Relaxed surfaces of PtGa (P63/mmc)

Miller indices refer to the conventional cell with roughly a = 3.8 Å, c = 5.5 Å. A slab's termination, or an adsorbate's site, needn't be the most stable one. Unless it was free, the lattice is the bulk crystal's, which may come from another functional.

A (11-20) slab (8 Ga and 8 Pt atoms), relaxed in RPBE:
16
Lattice="5.5504 0 0 0 6.6698 0 0 0 19.9962" pbc="T T F"
Pt 0 0 6.987
Pt 2.775 0 6.987
Ga 4.163 2.024 7.49
Ga 1.388 4.646 7.49
Ga 1.388 1.1 8.836
Ga 4.163 5.57 8.836
Pt 0 3.335 9.177
Pt 2.775 3.335 9.177
Pt 0 0 10.819
Pt 2.775 0 10.819
Ga 4.163 2.235 11.16
Ga 1.388 4.435 11.16
Ga 1.388 1.311 12.507
Ga 4.163 5.359 12.507
Pt 0 3.335 13.009
Pt 2.775 3.335 13.009

A (11-20) slab with CO added as an adsorbate (1 C, 8 Ga, 1 O and 8 Pt atoms), relaxed in RPBE with the first 8 atoms held:
18
Lattice="5.5504 0 0 0 6.6698 0 0 0 19.9962" pbc="T T F"
Pt 0 0 5.737
Pt 2.775 0 5.737
Ga 4.163 2.024 6.24
Ga 1.388 4.646 6.24
Ga 1.388 1.1 7.586
Ga 4.163 5.57 7.586
Pt 0 3.335 7.927
Pt 2.775 3.335 7.927
Pt 0 0.002 9.549
Pt 2.775 6.661 9.567
Ga 4.201 2.26 9.946
Ga 1.342 4.4 9.954
Ga 1.367 1.356 11.196
Ga 4.2 5.303 11.196
Pt 2.778 3.333 11.772
Pt 0.004 3.324 12.087
C 5.529 3.246 14.013
O 5.508 3.197 15.169

A (11-20) slab with CO added as an adsorbate (1 C, 8 Ga, 1 O and 8 Pt atoms), relaxed in RPBE with the first 8 atoms held:
18
Lattice="5.5504 0 0 0 6.6698 0 0 0 19.9962" pbc="T T F"
Pt 0 0 5.737
Pt 2.775 0 5.737
Ga 4.163 2.024 6.24
Ga 1.388 4.646 6.24
Ga 1.388 1.1 7.586
Ga 4.163 5.57 7.586
Pt 0 3.335 7.927
Pt 2.775 3.335 7.927
Pt 0.007 6.63 9.563
Pt 2.768 6.63 9.563
Ga 4.163 2.159 9.821
Ga 1.388 4.375 9.944
Ga 4.163 5.213 11.148
Ga 1.388 1.165 11.327
Pt 2.779 3.175 11.916
Pt 5.547 3.175 11.916
C 4.163 2.493 13.3
O 4.163 2.01 14.372
